Relaxed structures from a DFT study of these cases:
- Sb in place of one Mo atom 0.6 Å below the Si-terminated Mo3Si(110) surface
- Sb in place of one Mo atom 1.5 Å below the Si-terminated Mo3Si(110) surface
- Sb in place of one Mo atom 2.4 Å below the Si-terminated Mo3Si(110) surface
- Sb in place of one Mo atom 4.1 Å below the Si-terminated Mo3Si(110) surface

They can include metastable forms, forms that only their symmetry keeps from distorting, and reference structures, such as a clean host or a free molecule. Many lattices were held, and may come from another functional. Learned potentials proposed many of the starting structures, and made any amorphous part.

A slab (35 Mo, 1 Sb and 16 Si atoms), relaxed in rev-vdW-DF2 with the first 16 atoms held:
52
Lattice="8.4742 0 0 -2.8247 7.9895 0 0 0 23.9" pbc="T T F"
Si 0 0 5.5
Si 4.237 0 5.5
Si -1.412 3.995 5.5
Si 2.825 3.995 5.5
Mo 6.356 1.498 6.365
Mo 0.706 2.497 6.365
Mo 0.706 5.493 6.365
Mo 3.531 6.491 6.365
Mo 2.119 0 7.23
Mo 3.531 1.997 7.23
Mo 4.943 3.995 7.23
Mo -2.119 5.992 7.23
Mo 7.768 0.499 8.095
Mo -0.706 3.495 8.095
Mo 2.119 4.494 8.095
Mo 2.119 7.49 8.095
Si 1.413 2.005 8.931
Si 5.646 2 8.945
Si 0.004 5.989 8.928
Si 4.23 5.989 8.931
Mo 3.509 0.514 9.828
Mo 3.55 3.482 9.84
Mo 6.334 4.51 9.828
Mo -2.106 7.482 9.824
Mo 6.358 0 10.663
Mo -0.706 1.995 10.663
Mo 0.706 3.996 10.67
Mo 2.117 5.992 10.67
Mo 2.105 1.507 11.546
Mo 4.93 5.502 11.546
Mo -0.71 6.494 11.537
Mo 4.986 2.467 11.586
Si 4.25 0.006 12.397
Si 8.468 0.004 12.387
Si 2.821 3.997 12.407
Si 7.061 3.98 12.397
Mo 0.771 5.447 13.232
Mo 0.605 2.526 13.293
Mo 3.47 6.577 13.293
Mo 6.481 1.409 13.367
Mo 3.54 2.005 14.054
Mo 4.94 3.983 14.054
Mo -2.105 5.986 14.109
Mo -0.696 7.979 14.109
Mo -0.863 3.587 15.032
Mo 2.149 4.473 15.022
Mo 1.98 7.608 15.032
Sb 8.002 0.333 15.599
Si 0.049 5.958 15.637
Si 5.555 2.064 15.702
Si 1.541 2.158 15.681
Si 4.129 5.817 15.681

A slab (35 Mo, 1 Sb and 16 Si atoms), relaxed in rev-vdW-DF2 with the first 16 atoms held:
52
Lattice="8.4742 0 0 -2.8247 7.9895 0 0 0 23.9" pbc="T T F"
Si 0 0 5.5
Si 4.237 0 5.5
Si -1.412 3.995 5.5
Si 2.825 3.995 5.5
Mo 6.356 1.498 6.365
Mo 0.706 2.497 6.365
Mo 0.706 5.493 6.365
Mo 3.531 6.491 6.365
Mo 2.119 0 7.23
Mo 3.531 1.997 7.23
Mo 4.943 3.995 7.23
Mo -2.119 5.992 7.23
Mo 7.768 0.499 8.095
Mo -0.706 3.495 8.095
Mo 2.119 4.494 8.095
Mo 2.119 7.49 8.095
Si 1.41 2.006 8.928
Si 5.65 1.997 8.949
Si 0 5.992 8.925
Si 4.228 5.992 8.928
Mo 3.514 0.523 9.826
Mo 3.55 3.482 9.834
Mo 6.327 4.502 9.826
Mo -2.104 7.48 9.838
Mo -0.698 1.991 10.657
Mo 0.7 4.004 10.666
Mo 2.108 5.995 10.666
Mo 3.539 7.984 10.657
Mo 2.109 1.512 11.542
Mo 4.927 5.497 11.542
Mo -0.698 6.485 11.543
Mo 4.981 2.47 11.605
Si 4.238 0.025 12.39
Si 8.462 0.009 12.444
Si 2.815 4.002 12.413
Si 7.038 3.985 12.39
Mo 6.456 1.426 13.331
Mo 0.59 2.538 13.259
Mo 0.784 5.438 13.278
Mo 3.453 6.587 13.259
Mo 3.51 2.023 14.107
Mo 4.912 4.005 14.107
Mo -2.11 5.973 14.057
Mo -0.685 7.987 14.057
Mo -0.837 3.543 15.018
Mo 2.029 7.598 15.018
Mo 2.196 4.439 15.051
Si 1.284 2.037 15.608
Si 4.157 6.099 15.608
Si 5.681 1.975 15.656
Si 0.085 5.932 15.701
Sb -1.975 7.388 16.601

A slab (35 Mo, 1 Sb and 16 Si atoms), relaxed in rev-vdW-DF2 with the first 16 atoms held:
52
Lattice="8.4742 0 0 -2.8247 7.9895 0 0 0 23.9" pbc="T T F"
Si 0 0 5.5
Si 4.237 0 5.5
Si -1.412 3.995 5.5
Si 2.825 3.995 5.5
Mo 6.356 1.498 6.365
Mo 0.706 2.497 6.365
Mo 0.706 5.493 6.365
Mo 3.531 6.491 6.365
Mo 2.119 0 7.23
Mo 3.531 1.997 7.23
Mo 4.943 3.995 7.23
Mo -2.119 5.992 7.23
Mo 7.768 0.499 8.095
Mo -0.706 3.495 8.095
Mo 2.119 4.494 8.095
Mo 2.119 7.49 8.095
Si 1.41 2.003 8.933
Si 5.654 2 8.936
Si 0.002 5.987 8.933
Si 4.233 5.99 8.936
Mo 3.513 0.508 9.83
Mo 3.546 3.488 9.83
Mo 6.34 4.502 9.83
Mo -2.101 7.482 9.83
Mo 6.356 0 10.655
Mo -0.698 1.996 10.674
Mo 0.706 3.995 10.683
Mo 2.11 5.994 10.674
Mo 2.131 1.511 11.549
Mo 4.944 2.486 11.549
Mo 4.943 5.504 11.549
Mo -0.719 6.479 11.548
Si 4.205 0.03 12.44
Si -2.793 7.96 12.44
Si 2.901 4.012 12.466
Si 6.986 3.977 12.465
Mo 6.456 1.426 13.228
Mo 0.647 2.574 13.249
Mo 0.765 5.416 13.249
Mo 3.43 6.564 13.228
Mo 2.119 0 14.063
Mo 3.672 2.161 14.14
Mo 6.215 5.829 14.14
Mo 7.923 0.491 15.037
Mo 1.964 7.499 15.037
Mo -0.772 3.558 15.064
Mo 2.183 4.432 15.064
Si 5.821 1.683 15.639
Si 1.444 2.021 15.594
Si -0.031 5.969 15.594
Si 4.066 6.306 15.639
Sb 4.943 3.995 16.262

A slab (35 Mo, 1 Sb and 16 Si atoms), relaxed in rev-vdW-DF2 with the first 16 atoms held:
52
Lattice="8.4742 0 0 -2.8247 7.9895 0 0 0 23.9" pbc="T T F"
Si 0 0 5.5
Si 4.237 0 5.5
Si -1.412 3.995 5.5
Si 2.825 3.995 5.5
Mo 6.356 1.498 6.365
Mo 0.706 2.497 6.365
Mo 0.706 5.493 6.365
Mo 3.531 6.491 6.365
Mo 2.119 0 7.23
Mo 3.531 1.997 7.23
Mo 4.943 3.995 7.23
Mo -2.119 5.992 7.23
Mo 7.768 0.499 8.095
Mo -0.706 3.495 8.095
Mo 2.119 4.494 8.095
Mo 2.119 7.49 8.095
Si 1.41 2.001 8.939
Si 0.008 5.986 8.928
Si 4.232 5.993 8.939
Si 5.652 1.995 8.953
Mo 3.514 0.512 9.826
Mo 3.544 3.486 9.837
Mo 6.338 4.506 9.826
Mo -2.095 7.474 9.803
Mo -0.693 2.003 10.673
Mo 0.715 3.999 10.668
Mo 2.117 5.982 10.668
Mo 3.53 7.975 10.673
Mo -0.691 6.48 11.545
Mo 2.112 1.519 11.567
Mo 4.946 2.495 11.573
Mo 4.921 5.491 11.567
Si 2.819 3.998 12.429
Si -1.404 4.087 12.399
Si -2.734 7.926 12.356
Si 1.328 7.95 12.399
Mo 0.622 2.587 13.286
Mo 0.787 5.435 13.292
Mo 3.417 6.541 13.286
Sb 6.46 1.423 13.356
Mo 2.099 0.019 14.134
Mo 3.474 2.024 14.137
Mo 4.898 4.04 14.137
Mo 6.331 6.004 14.134
Mo -0.805 3.609 15.101
Mo 2.192 4.442 15.13
Mo 1.978 7.545 15.101
Mo 7.952 0.369 15.188
Si 1.318 2.064 15.691
Si 0.057 5.951 15.667
Si 4.143 6.059 15.691
Si 5.675 1.98 15.816

A slab (35 Mo, 1 Sb and 16 Si atoms), relaxed in rev-vdW-DF2 with the first 16 atoms held:
52
Lattice="8.4742 0 0 -2.8247 7.9895 0 0 0 23.9" pbc="T T F"
Si 0 0 5.5
Si 4.237 0 5.5
Si -1.412 3.995 5.5
Si 2.825 3.995 5.5
Mo 6.356 1.498 6.365
Mo 0.706 2.497 6.365
Mo 0.706 5.493 6.365
Mo 3.531 6.491 6.365
Mo 2.119 0 7.23
Mo 3.531 1.997 7.23
Mo 4.943 3.995 7.23
Mo -2.119 5.992 7.23
Mo 7.768 0.499 8.095
Mo -0.706 3.495 8.095
Mo 2.119 4.494 8.095
Mo 2.119 7.49 8.095
Si 1.413 2.012 8.935
Si 5.637 2.007 8.94
Si -0.002 5.993 8.926
Si 4.224 5.986 8.937
Mo 3.51 0.513 9.829
Mo 6.338 4.505 9.821
Mo -2.111 7.482 9.815
Mo 3.582 3.461 9.89
Mo 6.319 0.019 10.649
Mo 7.741 2.021 10.657
Mo 0.692 4.01 10.665
Mo 2.095 5.998 10.654
Mo 2.089 1.514 11.529
Mo 4.93 5.51 11.532
Mo -0.739 6.508 11.538
Mo 5.012 2.452 11.643
Si 4.245 0.056 12.43
Si 8.321 0.102 12.373
Si 2.793 4.017 12.385
Si 7.027 3.976 12.434
Mo 3.45 6.582 13.223
Mo 0.597 2.555 13.269
Mo 0.749 5.489 13.262
Mo 2.021 0.039 13.987
Mo 6.289 6.026 14.049
Mo 3.436 2.054 14.057
Mo 4.843 4.058 14.055
Mo 7.803 0.418 14.845
Mo -0.713 3.623 15.031
Mo 2.151 4.488 15.041
Mo 2.003 7.511 15.001
Si 4.155 6.07 15.636
Si 1.3 2.035 15.705
Si -0.016 6.005 15.654
Sb 5.705 2.017 15.825
Si 2.91 0.418 16.485

A slab (35 Mo, 1 Sb and 16 Si atoms), relaxed in rev-vdW-DF2 with the first 16 atoms held:
52
Lattice="8.4742 0 0 -2.8247 7.9895 0 0 0 23.9" pbc="T T F"
Si 0 0 5.5
Si 4.237 0 5.5
Si -1.412 3.995 5.5
Si 2.825 3.995 5.5
Mo 6.356 1.498 6.365
Mo 0.706 2.497 6.365
Mo 0.706 5.493 6.365
Mo 3.531 6.491 6.365
Mo 2.119 0 7.23
Mo 3.531 1.997 7.23
Mo 4.943 3.995 7.23
Mo -2.119 5.992 7.23
Mo 7.768 0.499 8.095
Mo -0.706 3.495 8.095
Mo 2.119 4.494 8.095
Mo 2.119 7.49 8.095
Si 5.662 1.988 8.852
Si 0.012 5.984 8.936
Si 1.419 2.005 8.951
Si 4.232 5.983 8.951
Mo 3.496 0.494 9.832
Mo 3.522 3.502 9.84
Mo 6.349 4.529 9.832
Mo -2.1 7.477 9.827
Mo -0.681 1.997 10.675
Mo 0.696 4.001 10.692
Mo 2.11 5.999 10.692
Mo 3.54 7.965 10.675
Mo 2.093 1.501 11.589
Sb 4.986 2.469 11.604
Mo 4.933 5.516 11.589
Mo -0.723 6.504 11.564
Si 8.469 0.003 12.428
Si 2.76 4.04 12.487
Si -1.342 4.075 12.486
Si 1.361 7.898 12.486
Mo 0.615 2.55 13.312
Mo 0.767 5.45 13.33
Mo 3.449 6.559 13.313
Mo 6.498 1.395 13.367
Mo 2.087 0.009 14.166
Mo 3.47 2.013 14.171
Mo 4.908 4.046 14.172
Mo 6.336 6.018 14.166
Mo -0.789 3.55 15.12
Mo 2.039 7.55 15.12
Mo 7.856 0.438 15.181
Mo 2.15 4.472 15.158
Si 5.676 1.978 15.669
Si 1.338 2.061 15.704
Si 0.042 5.963 15.705
Si 4.152 6.041 15.705
